Relaxed structures from a DFT study of ZnEt2 adsorbed on bare anatase TiO2(101)

They can include metastable forms and reference structures, such as a clean host or a free molecule. Learned potentials proposed many of the starting structures, and made any amorphous part.

A slab (C4H10O160Ti80Zn), relaxed in r2SCAN+rVV10 with the first 60 atoms held:
255
Lattice="15.2732 0 0 -6.3596 12.6643 0 0 0 37" pbc="T T F"
O 1.022 1.132 5
O 8.659 1.132 5
O -1.777 3.665 5
O 5.859 3.665 5
O 3.06 6.198 5
O 10.697 6.198 5
O 0.261 8.731 5
O 7.897 8.731 5
O -2.538 11.264 5
O 5.098 11.264 5
O 3.832 1.424 5.66
O 11.469 1.424 5.66
O 1.033 3.957 5.66
O 8.669 3.957 5.66
O -1.767 6.49 5.66
O 5.87 6.49 5.66
O 3.071 9.023 5.66
O 10.707 9.023 5.66
O 0.272 11.556 5.66
O 7.908 11.556 5.66
Ti 2.092 2.314 5.878
Ti 9.729 2.314 5.878
Ti -0.707 4.847 5.878
Ti 6.929 4.847 5.878
Ti -3.506 7.38 5.878
Ti 4.13 7.38 5.878
Ti 1.331 9.913 5.878
Ti 8.968 9.913 5.878
Ti -1.468 12.445 5.878
Ti 6.168 12.445 5.878
Ti 0.23 0.257 6.408
Ti 7.866 0.257 6.408
O 6.208 1.238 6.402
O 13.845 1.238 6.402
Ti 5.067 2.79 6.408
Ti 12.704 2.79 6.408
O 3.409 3.77 6.402
O 11.046 3.77 6.402
Ti 2.268 5.323 6.408
Ti 9.905 5.323 6.408
O 0.61 6.303 6.402
O 8.247 6.303 6.402
Ti -0.531 7.856 6.408
Ti 7.105 7.856 6.408
O -2.189 8.836 6.402
O 5.447 8.836 6.402
Ti -3.331 10.389 6.408
Ti 4.306 10.389 6.408
O -4.988 11.369 6.402
O 2.648 11.369 6.402
O 1.455 1.611 7.378
O 9.092 1.611 7.378
O -1.344 4.144 7.378
O 6.293 4.144 7.378
O 3.494 6.676 7.378
O 11.13 6.676 7.378
O 0.694 9.209 7.378
O 8.331 9.209 7.378
O -2.105 11.742 7.378
O 5.532 11.742 7.378
O 4.783 2.472 8.449
O 12.419 2.473 8.447
O 1.984 5.006 8.448
O 9.62 5.006 8.449
O -0.815 7.54 8.448
O 6.82 7.539 8.449
O 4.019 10.072 8.449
O 8.859 12.604 8.448
O -3.617 10.073 8.451
O 1.219 12.602 8.455
Ti 1.118 1.235 9.321
Ti 8.747 1.229 9.321
Ti -1.681 3.767 9.32
Ti 5.955 3.768 9.321
Ti 3.155 6.303 9.321
Ti 10.79 6.301 9.32
Ti 0.356 8.836 9.32
Ti 7.99 8.835 9.321
Ti -2.444 11.365 9.32
Ti 5.191 11.368 9.322
O 2.784 0.264 9.386
O 10.418 0.265 9.385
O -0.014 2.799 9.384
O 7.62 2.797 9.386
O 4.822 5.332 9.384
O 12.458 5.331 9.384
O 2.022 7.865 9.385
O 9.658 7.864 9.385
O -0.778 10.396 9.387
O 6.859 10.397 9.384
O 5.19 0.11 9.928
O 12.826 0.112 9.922
O 2.392 2.643 9.923
O 10.027 2.644 9.922
O -0.408 5.178 9.923
O 7.229 5.177 9.923
O -3.208 7.711 9.92
O 4.429 7.711 9.925
O 1.628 10.243 9.929
O 9.266 10.243 9.925
Ti 4.048 1.661 9.988
Ti 11.68 1.663 9.986
Ti 1.248 4.194 9.986
Ti 8.884 4.191 9.988
Ti -1.554 6.726 9.984
Ti 6.085 6.726 9.988
Ti -4.355 9.257 9.992
Ti 3.285 9.26 9.989
Ti 0.483 11.791 10.005
Ti 8.121 11.794 9.986
O 0.402 0.449 10.844
O 5.239 2.982 10.845
O 12.877 2.979 10.843
O 2.443 5.514 10.844
O 10.076 5.517 10.846
O 7.278 8.048 10.846
O -0.36 8.051 10.846
O -3.155 10.576 10.85
O 4.477 10.581 10.846
O 8.036 0.446 10.851
O 0.966 3.879 11.95
O -1.842 6.417 11.944
O 3.766 1.343 11.953
O 11.397 1.346 11.951
O 8.6 3.879 11.951
O 5.801 6.411 11.952
O 2.999 8.946 11.955
O 10.635 8.937 11.958
O 0.196 11.471 11.974
O 7.838 11.478 11.951
Ti 0.12 0.133 12.809
Ti 7.745 0.122 12.817
Ti 4.958 2.665 12.812
Ti 12.594 2.662 12.808
Ti 2.159 5.2 12.808
Ti 9.793 5.201 12.809
Ti -0.638 7.738 12.802
Ti 6.99 7.736 12.809
Ti -3.439 10.264 12.802
Ti 4.191 10.268 12.813
O 6.611 1.681 12.874
O 14.247 1.68 12.875
O 3.813 4.215 12.875
O 11.448 4.217 12.866
O 8.647 6.75 12.877
O 1.016 6.752 12.869
O -1.79 9.279 12.893
O 5.848 9.284 12.874
O -4.582 11.815 12.869
O 3.047 11.814 12.879
O 1.382 1.53 13.405
O 9.017 1.529 13.413
O -1.415 4.061 13.397
O 6.22 4.061 13.411
O 3.422 6.595 13.411
O 11.052 6.593 13.428
O 0.617 9.125 13.432
O 8.252 9.128 13.419
O -2.182 11.656 13.432
O 5.455 11.664 13.408
Ti 3.049 0.559 13.476
Ti 10.68 0.563 13.477
Ti 0.251 3.092 13.474
Ti 7.887 3.086 13.474
Ti -2.552 5.619 13.462
Ti 5.087 5.622 13.476
Ti 2.289 8.156 13.481
Ti 9.914 8.154 13.488
Ti -0.517 10.686 13.528
Ti 7.121 10.695 13.475
O 4.227 1.853 14.35
O 11.856 1.857 14.347
O 1.423 4.387 14.346
O 9.058 4.387 14.346
O -1.367 6.907 14.335
O 6.257 6.922 14.348
O -4.192 9.461 14.348
O 8.301 11.985 14.348
O 3.458 9.459 14.352
O 0.66 11.991 14.365
O 2.695 0.207 15.415
O 10.347 0.188 15.422
O -0.088 2.718 15.418
O 7.551 2.721 15.419
O 12.411 5.231 15.404
O 4.756 5.252 15.421
O 1.969 7.773 15.421
O 9.573 7.796 15.446
O 6.773 10.335 15.417
O -0.843 10.321 15.472
Ti -1.645 6.615 16.348
O -2.788 8.169 16.335
Ti -4.434 9.149 16.348
O 5.597 0.564 16.405
O 13.23 0.564 16.389
Ti 3.941 1.54 16.393
Ti 11.573 1.541 16.392
O 2.805 3.094 16.391
O 10.438 3.096 16.39
Ti 1.145 4.068 16.39
Ti 8.787 4.081 16.377
O 0.003 5.617 16.389
O 7.651 5.646 16.398
Ti 5.982 6.616 16.383
O 4.83 8.162 16.397
Ti 3.17 9.143 16.395
O 2.031 10.695 16.402
O 9.66 10.686 16.402
Ti 0.366 11.667 16.409
Ti 8.01 11.671 16.391
Ti -0.727 2.018 16.917
Ti 6.921 2.023 16.923
Ti 4.124 4.551 16.923
Ti 11.765 4.555 16.909
Ti 1.324 7.072 16.919
Ti 6.139 9.624 16.912
Ti -4.297 12.156 16.907
Ti 3.345 12.154 16.922
Ti 8.947 7.089 16.962
Ti -1.485 9.611 17.016
O 0.326 0.373 17.144
O 7.975 0.382 17.149
O 5.176 2.907 17.149
O 2.38 5.431 17.149
O 10.032 5.444 17.109
O -0.406 7.963 17.104
O 7.213 7.996 17.112
O -3.231 10.523 17.087
O 4.403 10.507 17.147
O 12.812 2.908 17.15
O 3.142 0.658 17.796
O 10.782 0.668 17.8
O 0.352 3.193 17.797
O 7.99 3.215 17.792
O 5.197 5.737 17.796
O -2.466 5.771 17.78
O 2.379 8.265 17.802
O 10.1 8.252 17.824
O -0.398 10.812 17.842
O 7.215 10.797 17.799
H -2.18 8.262 18.627
H 8.603 5.95 19.013
H -2.652 9.844 19.357
H 8.008 7.582 19.473
C -2.452 8.786 19.554
C 8.413 6.639 19.851
Zn 11.118 7.862 19.861
H -0.401 9.098 20.264
H 7.599 6.153 20.4
C -1.331 8.611 20.576
C 9.673 6.848 20.684
H -1.11 7.554 20.743
H 10.067 5.88 21.014
H -1.61 9.037 21.542
H 9.41 7.384 21.603

A slab (C4H10O160Ti80Zn), relaxed in r2SCAN+rVV10 with the first 60 atoms held:
255
Lattice="15.2732 0 0 -6.3596 12.6643 0 0 0 37" pbc="T T F"
O 1.022 1.132 5
O 8.659 1.132 5
O -1.777 3.665 5
O 5.859 3.665 5
O 3.06 6.198 5
O 10.697 6.198 5
O 0.261 8.731 5
O 7.897 8.731 5
O -2.538 11.264 5
O 5.098 11.264 5
O 3.832 1.424 5.66
O 11.469 1.424 5.66
O 1.033 3.957 5.66
O 8.669 3.957 5.66
O -1.767 6.49 5.66
O 5.87 6.49 5.66
O 3.071 9.023 5.66
O 10.707 9.023 5.66
O 0.272 11.556 5.66
O 7.908 11.556 5.66
Ti 2.092 2.314 5.878
Ti 9.729 2.314 5.878
Ti -0.707 4.847 5.878
Ti 6.929 4.847 5.878
Ti -3.506 7.38 5.878
Ti 4.13 7.38 5.878
Ti 1.331 9.913 5.878
Ti 8.968 9.913 5.878
Ti -1.468 12.445 5.878
Ti 6.168 12.445 5.878
Ti 0.23 0.257 6.408
Ti 7.866 0.257 6.408
O 6.208 1.238 6.402
O 13.845 1.238 6.402
Ti 5.067 2.79 6.408
Ti 12.704 2.79 6.408
O 3.409 3.77 6.402
O 11.046 3.77 6.402
Ti 2.268 5.323 6.408
Ti 9.905 5.323 6.408
O 0.61 6.303 6.402
O 8.247 6.303 6.402
Ti -0.531 7.856 6.408
Ti 7.105 7.856 6.408
O -2.189 8.836 6.402
O 5.447 8.836 6.402
Ti -3.331 10.389 6.408
Ti 4.306 10.389 6.408
O -4.988 11.369 6.402
O 2.648 11.369 6.402
O 1.455 1.611 7.378
O 9.092 1.611 7.378
O -1.344 4.144 7.378
O 6.293 4.144 7.378
O 3.494 6.676 7.378
O 11.13 6.676 7.378
O 0.694 9.209 7.378
O 8.331 9.209 7.378
O -2.105 11.742 7.378
O 5.532 11.742 7.378
O 4.783 2.472 8.448
O 12.418 2.474 8.447
O 1.983 5.006 8.448
O 9.62 5.006 8.449
O -0.815 7.54 8.449
O 6.82 7.539 8.449
O 4.019 10.072 8.449
O 8.859 12.604 8.448
O -3.617 10.072 8.452
O 1.219 12.602 8.454
Ti 1.118 1.235 9.321
Ti 8.747 1.229 9.321
Ti -1.682 3.767 9.32
Ti 5.954 3.768 9.321
Ti 3.155 6.303 9.321
Ti 10.79 6.301 9.32
Ti 0.356 8.836 9.321
Ti 7.991 8.835 9.321
Ti -2.444 11.365 9.32
Ti 5.191 11.368 9.322
O 2.784 0.264 9.386
O 10.418 0.265 9.385
O -0.015 2.799 9.384
O 7.62 2.796 9.386
O 4.822 5.332 9.384
O 12.458 5.331 9.385
O 2.022 7.865 9.385
O 9.658 7.864 9.385
O -0.778 10.396 9.387
O 6.859 10.397 9.384
O 5.19 0.11 9.928
O 12.826 0.112 9.922
O 2.392 2.643 9.923
O 10.027 2.644 9.922
O -0.408 5.178 9.923
O 7.229 5.177 9.922
O -3.208 7.711 9.921
O 4.429 7.711 9.925
O 1.628 10.243 9.929
O 9.266 10.243 9.926
Ti 4.048 1.661 9.987
Ti 11.68 1.662 9.986
Ti 1.248 4.194 9.986
Ti 8.884 4.191 9.987
Ti -1.554 6.726 9.985
Ti 6.085 6.726 9.987
Ti -4.355 9.257 9.992
Ti 3.285 9.26 9.989
Ti 0.483 11.791 10.005
Ti 8.121 11.794 9.986
O 0.402 0.449 10.844
O 5.239 2.982 10.845
O 12.877 2.979 10.843
O 2.442 5.514 10.844
O 10.076 5.517 10.846
O 7.278 8.048 10.846
O -0.36 8.051 10.847
O 4.477 10.581 10.846
O 8.036 0.445 10.85
O -3.155 10.576 10.85
O 0.965 3.88 11.95
O -1.841 6.416 11.946
O 3.766 1.343 11.952
O 11.397 1.346 11.951
O 8.6 3.878 11.95
O 5.802 6.41 11.951
O 2.998 8.946 11.954
O 10.636 8.938 11.958
O 0.195 11.47 11.974
O 7.837 11.478 11.951
Ti 0.119 0.133 12.809
Ti 7.745 0.122 12.817
Ti 4.957 2.665 12.811
Ti 12.593 2.662 12.808
Ti 2.158 5.199 12.808
Ti 9.792 5.201 12.808
Ti -0.639 7.738 12.804
Ti 6.99 7.736 12.809
Ti -3.438 10.264 12.803
Ti 4.191 10.268 12.812
O 6.611 1.681 12.873
O 14.246 1.68 12.875
O 3.812 4.215 12.875
O 11.448 4.217 12.867
O 8.647 6.75 12.877
O 1.015 6.752 12.87
O -1.789 9.28 12.892
O 5.848 9.284 12.874
O -4.582 11.814 12.871
O 3.047 11.814 12.878
O 1.382 1.531 13.402
O 9.017 1.529 13.412
O -1.415 4.061 13.398
O 6.22 4.061 13.41
O 3.422 6.595 13.409
O 11.052 6.593 13.429
O 0.617 9.125 13.433
O 8.252 9.129 13.417
O -2.182 11.656 13.435
O 5.455 11.664 13.409
Ti 3.049 0.559 13.475
Ti 10.68 0.563 13.477
Ti 0.25 3.092 13.474
Ti 7.886 3.086 13.472
Ti -2.552 5.619 13.464
Ti 5.087 5.622 13.475
Ti 2.289 8.156 13.48
Ti 9.914 8.153 13.488
Ti -0.516 10.687 13.528
Ti 7.121 10.695 13.476
O 4.227 1.853 14.349
O 11.855 1.857 14.347
O 1.423 4.386 14.347
O 9.058 4.386 14.344
O -1.372 6.911 14.339
O 6.256 6.923 14.347
O -4.188 9.457 14.349
O 8.301 11.985 14.348
O 3.457 9.459 14.351
O 0.66 11.991 14.365
O 2.691 0.213 15.413
O 10.346 0.188 15.422
O -0.088 2.717 15.418
O 7.551 2.719 15.417
O 12.411 5.232 15.407
O 4.755 5.252 15.42
O 1.972 7.771 15.419
O 9.571 7.799 15.444
O 6.774 10.332 15.418
O -0.842 10.319 15.474
Ti -4.436 9.151 16.348
O 5.596 0.563 16.404
O 13.228 0.564 16.388
Ti 3.941 1.54 16.392
Ti 11.572 1.541 16.392
O 2.804 3.093 16.39
O 10.437 3.095 16.389
Ti 1.144 4.066 16.39
Ti 8.787 4.081 16.374
O 0.002 5.615 16.392
O 7.649 5.645 16.391
Ti -1.646 6.614 16.352
Ti 5.981 6.615 16.384
O -2.789 8.168 16.359
O 4.831 8.161 16.395
Ti 3.17 9.143 16.394
O 2.031 10.694 16.402
O 9.658 10.685 16.405
Ti 0.366 11.666 16.412
Ti 8.007 11.67 16.392
Ti -0.729 2.018 16.918
Ti 6.921 2.023 16.922
Ti 4.124 4.55 16.922
Ti 11.763 4.554 16.91
Ti 1.326 7.07 16.916
Ti 6.139 9.623 16.914
Ti -4.299 12.159 16.904
Ti 3.345 12.153 16.922
Ti 8.945 7.089 16.959
Ti -1.485 9.61 17.015
O 0.323 0.373 17.145
O 7.975 0.382 17.15
O 5.176 2.907 17.147
O 2.38 5.429 17.149
O 10.031 5.444 17.104
O -0.401 7.963 17.096
O 7.212 7.993 17.118
O -3.23 10.53 17.07
O 4.403 10.507 17.147
O 12.81 2.907 17.15
O 3.142 0.657 17.794
O 10.782 0.667 17.8
O 0.352 3.192 17.797
O 7.989 3.217 17.79
O 5.197 5.736 17.795
O -2.468 5.769 17.784
O 2.38 8.264 17.799
O 10.098 8.25 17.821
O -0.399 10.813 17.843
O 7.213 10.798 17.8
H -1.983 8.246 18.747
H 8.52 5.945 18.952
H -2.73 9.812 19.249
H 8.064 7.572 19.555
C -2.451 8.803 19.572
C 8.441 6.587 19.843
Zn 11.172 7.763 19.79
H 7.645 6.107 20.421
H -0.561 9.427 20.488
C 9.773 6.662 20.584
C -1.468 8.867 20.739
H 10.161 5.652 20.755
H -1.161 7.868 21.056
H 9.602 7.078 21.583
H -1.92 9.354 21.606

A slab (C4H10O160Ti80Zn), relaxed in r2SCAN+rVV10 with the first 60 atoms held:
255
Lattice="15.2732 0 0 -6.3596 12.6643 0 0 0 37" pbc="T T F"
O 1.022 1.132 5
O 8.659 1.132 5
O -1.777 3.665 5
O 5.859 3.665 5
O 3.06 6.198 5
O 10.697 6.198 5
O 0.261 8.731 5
O 7.897 8.731 5
O -2.538 11.264 5
O 5.098 11.264 5
O 3.832 1.424 5.66
O 11.469 1.424 5.66
O 1.033 3.957 5.66
O 8.669 3.957 5.66
O -1.767 6.49 5.66
O 5.87 6.49 5.66
O 3.071 9.023 5.66
O 10.707 9.023 5.66
O 0.272 11.556 5.66
O 7.908 11.556 5.66
Ti 2.092 2.314 5.878
Ti 9.729 2.314 5.878
Ti -0.707 4.847 5.878
Ti 6.929 4.847 5.878
Ti -3.506 7.38 5.878
Ti 4.13 7.38 5.878
Ti 1.331 9.913 5.878
Ti 8.968 9.913 5.878
Ti -1.468 12.445 5.878
Ti 6.168 12.445 5.878
Ti 0.23 0.257 6.408
Ti 7.866 0.257 6.408
O 6.208 1.238 6.402
O 13.845 1.238 6.402
Ti 5.067 2.79 6.408
Ti 12.704 2.79 6.408
O 3.409 3.77 6.402
O 11.046 3.77 6.402
Ti 2.268 5.323 6.408
Ti 9.905 5.323 6.408
O 0.61 6.303 6.402
O 8.247 6.303 6.402
Ti -0.531 7.856 6.408
Ti 7.105 7.856 6.408
O -2.189 8.836 6.402
O 5.447 8.836 6.402
Ti -3.331 10.389 6.408
Ti 4.306 10.389 6.408
O -4.988 11.369 6.402
O 2.648 11.369 6.402
O 1.455 1.611 7.378
O 9.092 1.611 7.378
O -1.344 4.144 7.378
O 6.293 4.144 7.378
O 3.494 6.676 7.378
O 11.13 6.676 7.378
O 0.694 9.209 7.378
O 8.331 9.209 7.378
O -2.105 11.742 7.378
O 5.532 11.742 7.378
O 4.783 2.473 8.45
O 12.418 2.474 8.448
O 1.984 5.006 8.448
O -0.814 7.54 8.448
O 6.82 7.538 8.449
O -3.615 10.074 8.448
O 4.019 10.072 8.45
O 8.858 12.605 8.447
O 9.619 5.004 8.45
O 1.219 12.601 8.458
Ti 1.117 1.237 9.32
Ti 8.744 1.226 9.318
Ti -1.683 3.768 9.32
Ti 5.956 3.768 9.322
Ti 3.158 6.302 9.321
Ti 10.788 6.299 9.321
Ti 0.358 8.836 9.32
Ti 7.991 8.836 9.321
Ti -2.442 11.368 9.32
Ti 5.191 11.368 9.322
O 2.784 0.266 9.385
O 10.416 0.264 9.387
O -0.015 2.8 9.384
O 7.62 2.795 9.388
O 4.823 5.332 9.385
O 12.458 5.331 9.385
O 2.023 7.865 9.385
O 9.658 7.864 9.385
O -0.777 10.396 9.387
O 6.858 10.397 9.384
O 5.19 0.11 9.929
O 12.825 0.112 9.922
O 2.392 2.645 9.925
O 10.027 2.644 9.924
O -0.408 5.178 9.921
O 7.229 5.175 9.926
O -3.208 7.711 9.918
O 4.43 7.71 9.928
O 1.629 10.242 9.931
O 9.266 10.244 9.921
Ti 4.046 1.662 9.988
Ti 11.679 1.663 9.987
Ti 1.247 4.196 9.986
Ti 8.886 4.189 9.993
Ti -1.555 6.727 9.984
Ti 6.087 6.725 9.989
Ti -4.353 9.258 9.984
Ti 3.286 9.259 9.99
Ti 0.479 11.785 10.016
Ti 8.121 11.794 9.985
O 0.4 0.451 10.843
O 5.242 2.982 10.847
O 12.876 2.982 10.843
O 2.444 5.514 10.844
O 10.075 5.513 10.846
O 7.277 8.049 10.845
O -0.359 8.052 10.846
O -3.154 10.58 10.845
O 4.479 10.58 10.847
O 8.036 0.446 10.854
O -1.837 6.415 11.944
O 10.64 8.945 11.945
O 7.839 11.479 11.95
O 3.767 1.344 11.952
O 11.398 1.348 11.952
O 0.964 3.883 11.951
O 8.599 3.874 11.962
O 5.804 6.41 11.955
O 2.997 8.948 11.957
O 0.193 11.469 11.98
Ti 0.117 0.138 12.806
Ti 7.744 0.121 12.804
Ti 4.964 2.667 12.81
Ti 12.592 2.667 12.809
Ti 2.163 5.201 12.808
Ti 9.788 5.197 12.813
Ti -0.634 7.737 12.802
Ti 6.992 7.735 12.811
Ti -3.438 10.272 12.802
Ti 4.195 10.268 12.813
O 6.613 1.68 12.886
O 14.248 1.686 12.873
O 3.817 4.218 12.874
O 11.448 4.218 12.869
O 8.648 6.749 12.872
O 1.019 6.753 12.869
O -1.787 9.281 12.89
O 5.849 9.283 12.875
O -4.583 11.821 12.866
O 3.05 11.816 12.879
O 1.381 1.535 13.405
O 9.017 1.528 13.426
O -1.417 4.064 13.407
O 6.221 4.059 13.422
O 3.424 6.596 13.412
O 11.056 6.597 13.408
O 0.618 9.123 13.44
O 8.256 9.13 13.407
O -2.183 11.658 13.437
O 5.458 11.663 13.408
Ti 3.045 0.563 13.473
Ti 10.681 0.564 13.477
Ti 0.25 3.097 13.474
Ti 7.892 3.086 13.496
Ti -2.553 5.625 13.463
Ti 5.092 5.623 13.48
Ti 2.292 8.157 13.482
Ti 9.921 8.158 13.465
Ti 7.124 10.694 13.474
Ti -0.528 10.672 13.551
O 4.221 1.858 14.348
O 11.856 1.865 14.348
O 1.425 4.389 14.346
O -1.369 6.912 14.336
O -4.189 9.465 14.336
O 8.295 11.993 14.345
O 9.061 4.39 14.356
O 6.263 6.923 14.352
O 3.465 9.454 14.353
O 0.669 11.986 14.361
O 2.694 0.213 15.415
O 10.372 0.183 15.42
O -0.085 2.722 15.42
O 7.55 2.728 15.447
O 4.751 5.26 15.424
O 12.39 5.255 15.409
O 1.973 7.774 15.425
O 9.59 7.791 15.41
O 6.789 10.322 15.421
O -0.847 10.325 15.491
O -2.773 8.194 16.341
O 5.606 0.574 16.383
O 13.235 0.573 16.392
Ti 3.949 1.547 16.377
Ti 11.575 1.555 16.391
O 2.798 3.096 16.394
O 10.438 3.106 16.399
Ti 1.144 4.074 16.388
Ti 8.775 4.08 16.403
O 0.004 5.631 16.381
O 7.644 5.635 16.399
Ti -1.644 6.621 16.354
Ti 5.985 6.61 16.394
O 4.845 8.162 16.399
Ti 3.184 9.143 16.395
Ti -4.447 9.163 16.357
O 2.053 10.694 16.39
O 9.671 10.705 16.379
Ti 0.395 11.689 16.353
Ti 8.012 11.682 16.388
Ti -0.726 2.027 16.921
Ti 4.119 4.553 16.922
Ti 11.758 4.57 16.917
Ti 1.328 7.077 16.922
Ti 8.968 7.097 16.917
Ti 6.16 9.617 16.922
Ti 3.368 12.149 16.916
Ti -4.294 12.167 16.911
Ti 6.921 2.018 16.957
O 8.001 0.386 17.106
O 5.172 2.917 17.131
O 12.813 2.921 17.145
O 10.019 5.452 17.145
O -0.407 7.972 17.132
O 7.223 7.978 17.145
Ti -1.499 9.589 17.063
O -3.231 10.532 17.124
O 0.332 0.382 17.152
O 2.376 5.437 17.153
O 4.421 10.503 17.153
O 3.172 0.653 17.795
O 10.788 0.676 17.798
O 0.348 3.207 17.799
O 7.993 3.212 17.82
O 5.192 5.734 17.801
O -2.449 5.772 17.779
O 2.384 8.271 17.805
O 10.054 8.279 17.779
O 7.228 10.806 17.798
O -0.34 10.869 17.831
H -2.467 8.382 18.676
H 5.544 1.258 19.048
C -2.094 8.996 19.508
H 7.08 0.537 19.591
Zn -1.414 10.89 19.614
H -0.129 8.082 19.821
C 6.107 0.909 19.922
H -3.024 9.142 20.072
C -1.098 8.155 20.319
H 6.29 1.788 20.548
H -1.465 7.137 20.477
C -1.056 12.493 20.65
H 4.344 0.238 20.979
H -0.915 8.593 21.303
H -0.529 12.192 21.562
